Relaxed structures: Pm-3m RuAl(110) on Fd-3m PrMg2(100)

6 cells of RuAl(110) on 2 of PrMg2(100), with [001] along [001]; the film is strained by +3.1% and −2.8% in the plane and +0.5% along its normal. The learned potential PET-MAD placed the film on the substrate, for up to three pairs of terminations. DFT then relaxed up to 6 Å on each side of the interface, with the rest of the substrate held and the rest of the film rigid, and the same atoms of each slab alone.

The interface (36 Al, 24 Mg, 12 Pr and 36 Ru atoms), relaxed in r2SCAN+rVV10:
108
Lattice="6.1441 6.1441 0 -6.1441 6.1441 0 0 0 38.4" pbc="T T F"
Mg -1.549 3.073 7.296
Mg 1.541 3.07 7.297
Mg -1.549 9.217 7.296
Mg 1.541 9.214 7.297
Pr -3.082 6.139 8.339
Pr 3.062 6.139 8.339
Mg -0.005 1.518 9.367
Mg -0.002 4.627 9.368
Mg -0.005 7.662 9.367
Mg -0.002 10.771 9.368
Pr 3.066 3.075 10.336
Pr 3.066 9.219 10.336
Mg -4.607 6.146 11.539
Mg -1.538 6.142 11.543
Mg 1.537 6.146 11.539
Mg 4.606 6.142 11.543
Pr 0 3.072 12.631
Pr 0 9.216 12.631
Mg -3.072 4.608 13.717
Mg 3.072 4.608 13.717
Mg -3.072 7.68 13.717
Mg 3.072 7.68 13.717
Pr -6.129 6.144 14.754
Pr -0.016 6.134 14.788
Mg 1.448 3.074 15.746
Mg -1.489 3.042 15.794
Mg -1.445 9.203 15.758
Mg 1.472 9.214 15.789
Pr -3.136 6.122 17.323
Pr 3.122 6.125 17.305
Mg -0.012 4.618 18.125
Mg 0.077 1.481 18.176
Mg -0.037 7.537 18.193
Mg -0.106 10.829 18.224
Pr 3.074 3.087 18.466
Pr 2.996 9.156 18.591
Ru 0.067 0.111 20.514
Ru -0.999 5.263 20.549
Ru 4.2 4.244 20.631
Ru 1.185 7.345 20.591
Ru 2.069 2.129 20.681
Al -0.419 2.73 20.715
Al 1.583 4.805 20.684
Al -3.528 5.784 20.675
Al 3.693 6.764 20.67
Al -1.431 7.771 20.741
Al 0.581 9.838 20.771
Ru -2.96 3.255 21.036
Al 0.08 6.283 22.726
Al 1.056 1.135 22.772
Ru -1.474 1.679 22.774
Al 3.148 3.211 22.762
Ru 0.612 3.729 22.782
Ru -4.514 4.746 22.798
Al 5.223 5.276 22.754
Ru 2.65 5.753 22.776
Ru -2.501 6.811 22.799
Ru -0.455 8.838 22.805
Al -1.873 4.326 22.903
Al 2.05 8.255 22.885
Ru 0.073 0.134 24.894
Ru 2.116 2.183 24.88
Al -0.437 2.705 24.893
Ru -2.991 3.211 24.907
Ru 4.182 4.24 24.877
Al 1.631 4.736 24.899
Ru -0.92 5.287 24.925
Al -3.501 5.77 24.911
Al 3.655 6.798 24.897
Ru 1.084 7.282 24.917
Al -1.473 7.83 24.91
Al 0.597 9.857 24.905
Al 1.103 1.164 27.005
Ru -1.457 1.675 27.019
Al 3.151 3.212 27.005
Ru 0.591 3.723 27.019
Al -1.969 4.236 27.005
Ru -4.529 4.747 27.019
Al 5.199 5.26 27.005
Ru 2.639 5.771 27.019
Al 0.079 6.284 27.005
Ru -2.481 6.795 27.019
Al 2.127 8.332 27.005
Ru -0.433 8.843 27.019
Ru 0.08 0.139 29.099
Ru 2.128 2.187 29.099
Al -0.432 2.699 29.122
Ru -2.992 3.211 29.099
Ru 4.176 4.235 29.099
Al 1.616 4.747 29.122
Ru -0.944 5.259 29.099
Al -3.504 5.771 29.122
Al 3.664 6.795 29.122
Ru 1.104 7.307 29.099
Al -1.456 7.819 29.122
Al 0.592 9.867 29.122
Al 1.106 1.164 31.195
Ru -1.452 1.675 31.199
Al 3.154 3.212 31.195
Ru 0.596 3.723 31.199
Al -1.966 4.236 31.195
Ru -4.524 4.747 31.199
Al 5.202 5.26 31.195
Ru 2.644 5.771 31.199
Al 0.082 6.284 31.195
Ru -2.476 6.795 31.199
Al 2.13 8.332 31.195
Ru -0.428 8.843 31.199

The strained slab of Pm-3m RuAl(110) alone (36 Al and 36 Ru atoms), relaxed in r2SCAN+rVV10:
72
Lattice="6.1441 6.1441 0 -6.1441 6.1441 0 0 0 24" pbc="T T F"
Al -0.435 2.675 6.717
Al 1.613 4.723 6.717
Al -3.507 5.747 6.717
Al 3.661 6.771 6.717
Al -1.459 7.795 6.717
Al 0.589 9.843 6.717
Ru 0.077 0.115 6.767
Ru 2.125 2.163 6.767
Ru -2.995 3.187 6.767
Ru 4.173 4.211 6.767
Ru -0.947 5.235 6.767
Ru 1.101 7.283 6.767
Ru -1.459 1.65 8.833
Ru 0.589 3.698 8.833
Ru -4.531 4.722 8.833
Ru 2.637 5.746 8.833
Ru -2.483 6.77 8.833
Ru -0.435 8.818 8.833
Al 1.101 1.138 8.857
Al 3.149 3.186 8.857
Al -1.971 4.21 8.857
Al 5.197 5.234 8.857
Al 0.077 6.258 8.857
Al 2.125 8.306 8.857
Ru 0.077 0.115 10.947
Ru 2.125 2.163 10.947
Al -0.435 2.675 10.934
Ru -2.995 3.187 10.947
Ru 4.173 4.21 10.947
Al 1.613 4.723 10.934
Ru -0.947 5.234 10.947
Al -3.507 5.747 10.934
Al 3.661 6.771 10.934
Ru 1.101 7.282 10.947
Al -1.459 7.795 10.934
Al 0.589 9.843 10.934
Al 1.101 1.139 13.045
Al 3.149 3.187 13.045
Al -1.971 4.211 13.045
Al 5.197 5.235 13.045
Al 0.077 6.259 13.045
Al 2.125 8.307 13.045
Ru -1.459 1.65 13.06
Ru 0.589 3.698 13.06
Ru -4.531 4.722 13.06
Ru 2.637 5.746 13.06
Ru -2.483 6.77 13.06
Ru -0.435 8.818 13.06
Ru 0.078 0.114 15.139
Ru 2.126 2.162 15.139
Ru -2.994 3.186 15.139
Ru 4.174 4.21 15.139
Ru -0.946 5.234 15.139
Ru 1.102 7.282 15.139
Al -0.434 2.674 15.162
Al 1.614 4.722 15.162
Al -3.506 5.746 15.162
Al 3.662 6.77 15.162
Al -1.458 7.794 15.162
Al 0.59 9.842 15.162
Al 1.104 1.139 17.236
Ru -1.454 1.65 17.239
Al 3.152 3.187 17.236
Ru 0.593 3.698 17.239
Al -1.968 4.211 17.236
Ru -4.527 4.722 17.239
Al 5.2 5.235 17.236
Ru 2.642 5.746 17.239
Al 0.08 6.259 17.236
Ru -2.478 6.77 17.239
Al 2.128 8.307 17.236
Ru -0.43 8.818 17.239

The interface (36 Al, 24 Mg, 12 Pr and 36 Ru atoms), relaxed in r2SCAN+rVV10:
108
Lattice="6.1441 6.1441 0 -6.1441 6.1441 0 0 0 38.4" pbc="T T F"
Pr -6.138 6.138 7.081
Pr 0.006 6.138 7.081
Mg 1.548 3.069 7.849
Mg 1.548 9.213 7.849
Mg -1.557 3.068 7.852
Mg -1.557 9.212 7.852
Pr -3.073 6.138 8.911
Pr 3.071 6.138 8.911
Mg 0.001 1.532 10.058
Mg 0.004 4.61 10.06
Mg 0.001 7.677 10.058
Mg 0.004 10.754 10.06
Pr -3.075 3.075 11.142
Pr 3.069 3.075 11.142
Mg -4.608 6.144 12.231
Mg -1.536 6.144 12.231
Mg 1.536 6.144 12.231
Mg 4.608 6.144 12.231
Pr 0 3.072 13.317
Pr 0 9.216 13.317
Mg -3.092 4.603 14.436
Mg 3.074 4.599 14.432
Mg -3.062 7.641 14.421
Mg 3.082 7.661 14.428
Pr 0.044 6.1 15.456
Pr 6.1 6.101 15.517
Mg 1.522 2.96 16.481
Mg -1.526 3.145 16.525
Mg 1.501 9.14 16.527
Mg -1.581 9.16 16.546
Pr -3.22 5.961 18.316
Pr 3.136 6.276 18.316
Mg -0.134 1.635 18.642
Mg -0.117 7.507 18.598
Mg -0.075 10.585 18.649
Mg 0.312 4.594 18.652
Al 2.711 2.927 20.788
Ru 2.119 5.449 20.793
Ru 4.328 7.549 20.833
Ru -0.816 8.661 20.838
Ru 0.114 3.296 20.882
Al -2.397 3.959 20.89
Ru -2.821 6.553 20.896
Al 1.741 8.011 20.895
Ru 1.208 10.559 20.908
Al 4.695 5.017 20.988
Al -0.36 5.993 20.987
Al -5.365 6.902 21.012
Al 3.225 6.498 22.94
Ru 1.715 1.916 22.994
Al -0.864 2.39 23.034
Ru 3.713 3.934 22.994
Al 1.163 4.45 22.973
Ru -1.376 4.95 23.006
Al -3.921 5.486 23.002
Ru 5.792 5.979 23.023
Ru 0.685 7.031 23
Al -1.853 7.548 23.002
Ru 2.725 9.06 22.984
Al 0.147 9.573 23.026
Al 0.687 0.87 25.103
Al 2.72 2.919 25.114
Ru 0.16 3.429 25.105
Al -2.404 3.938 25.105
Al 4.758 4.958 25.105
Ru 2.206 5.48 25.072
Al -0.346 5.99 25.1
Ru -2.9 6.505 25.089
Ru 4.254 7.514 25.091
Al 1.703 8.04 25.104
Ru -0.86 8.552 25.109
Ru 1.186 10.598 25.098
Ru 1.698 1.893 27.216
Al -0.862 2.405 27.201
Ru 3.746 3.941 27.216
Al 1.186 4.454 27.201
Ru -1.374 4.965 27.216
Al -3.934 5.478 27.201
Ru 5.794 5.989 27.216
Al 3.234 6.502 27.201
Ru 0.674 7.013 27.216
Al -1.886 7.526 27.201
Ru 2.722 9.061 27.216
Al 0.162 9.573 27.201
Al 0.675 0.869 29.319
Al 2.723 2.917 29.319
Ru 0.163 3.429 29.296
Al -2.397 3.941 29.319
Al 4.771 4.965 29.319
Ru 2.211 5.477 29.296
Al -0.349 5.989 29.319
Ru -2.909 6.501 29.296
Ru 4.259 7.525 29.296
Al 1.699 8.037 29.319
Ru -0.861 8.549 29.296
Ru 1.187 10.597 29.296
Ru 1.702 1.893 31.395
Al -0.859 2.406 31.392
Ru 3.751 3.941 31.395
Al 1.189 4.454 31.392
Ru -1.369 4.965 31.395
Al -3.931 5.478 31.392
Ru 5.799 5.989 31.395
Al 3.237 6.502 31.392
Ru 0.679 7.013 31.395
Al -1.883 7.526 31.392
Ru 2.727 9.061 31.395
Al 0.165 9.574 31.392

The interface (36 Al, 24 Mg, 12 Pr and 36 Ru atoms), relaxed in r2SCAN+rVV10:
108
Lattice="6.1441 6.1441 0 -6.1441 6.1441 0 0 0 38.4" pbc="T T F"
Mg 1.847 3.063 7.026
Mg 1.847 9.207 7.026
Pr -3.047 6.136 8.047
Pr 3.097 6.136 8.047
Mg 0.009 1.538 8.961
Mg 0.01 4.601 8.961
Mg 0.009 7.682 8.961
Mg 0.01 10.745 8.961
Pr 3.037 3.074 10.027
Pr 3.037 9.218 10.027
Mg -4.609 6.144 11.175
Mg -1.53 6.143 11.168
Mg 1.535 6.144 11.175
Mg 4.614 6.143 11.168
Pr -0.004 3.071 12.288
Pr -0.004 9.215 12.288
Mg -3.072 4.608 13.339
Mg 3.072 4.608 13.339
Mg -3.072 7.68 13.339
Mg 3.072 7.68 13.339
Pr -0.04 6.149 14.716
Pr 6.066 6.138 14.772
Mg -1.545 3.069 15.637
Mg 1.508 3.069 15.676
Mg 1.481 9.22 15.667
Mg -1.555 9.194 15.832
Pr -3.108 6.114 16.06
Pr 3.042 6.21 16.155
Mg -0.064 4.775 17.904
Mg -0.044 11.133 18.171
Mg -1.278 1.589 18.514
Mg -4.576 7.566 18.488
Mg 1.157 7.766 18.517
Pr -3.146 4.305 18.65
Mg -1.626 7.311 18.634
Pr 3.015 4.415 18.733
Ru 0.652 2.505 20.768
Ru 4.756 6.442 20.839
Al -4.981 6.053 20.946
Ru -0.32 7.582 20.896
Ru 1.681 9.573 20.877
Al 0.156 5.036 20.957
Ru -2.352 5.589 20.964
Al 2.253 7.033 21.026
Al -2.948 8.095 21.03
Al -0.845 10.089 20.99
Al -1.856 2.905 21.072
Ru 2.69 4.476 21.213
Al -0.356 1.431 22.971
Al -3.429 4.49 23.028
Ru 0.176 11.156 23.047
Al 1.62 3.404 23.129
Ru -0.878 4.01 23.073
Al 3.801 5.567 23.129
Ru 1.177 6.031 23.076
Al -1.366 6.582 23.076
Ru -3.959 7.039 23.058
Ru 3.228 8.082 23.088
Al 0.661 8.59 23.061
Ru -1.896 9.113 23.081
Ru 0.637 2.434 25.174
Al -1.905 2.984 25.181
Ru 2.708 4.501 25.171
Al 0.151 5.013 25.184
Ru -2.414 5.534 25.158
Al -4.964 6.027 25.177
Ru 4.778 6.572 25.171
Al 2.201 7.055 25.186
Ru -0.36 7.582 25.181
Al -2.934 8.087 25.174
Ru 1.687 9.621 25.158
Al -0.872 10.147 25.173
Al -0.363 1.432 27.277
Al 1.685 3.48 27.277
Ru -0.875 3.992 27.291
Al -3.435 4.504 27.277
Al 3.733 5.528 27.277
Ru 1.173 6.04 27.291
Al -1.387 6.552 27.277
Ru -3.947 7.064 27.291
Ru 3.221 8.088 27.291
Al 0.661 8.6 27.277
Ru -1.899 9.112 27.291
Ru 0.149 11.16 27.291
Ru 0.662 2.455 29.371
Al -1.898 2.967 29.394
Ru 2.71 4.503 29.371
Al 0.15 5.016 29.394
Ru -2.41 5.527 29.371
Al -4.97 6.04 29.394
Ru 4.758 6.551 29.371
Al 2.198 7.064 29.394
Ru -0.362 7.575 29.371
Al -2.922 8.088 29.394
Ru 1.686 9.623 29.371
Al -0.874 10.136 29.394
Al -0.36 1.433 31.467
Al 1.688 3.481 31.467
Ru -0.87 3.992 31.471
Al -3.432 4.505 31.467
Al 3.736 5.529 31.467
Ru 1.178 6.04 31.471
Al -1.384 6.553 31.467
Ru -3.942 7.064 31.471
Ru 3.226 8.088 31.471
Al 0.664 8.601 31.467
Ru -1.894 9.112 31.471
Ru 0.154 11.16 31.471
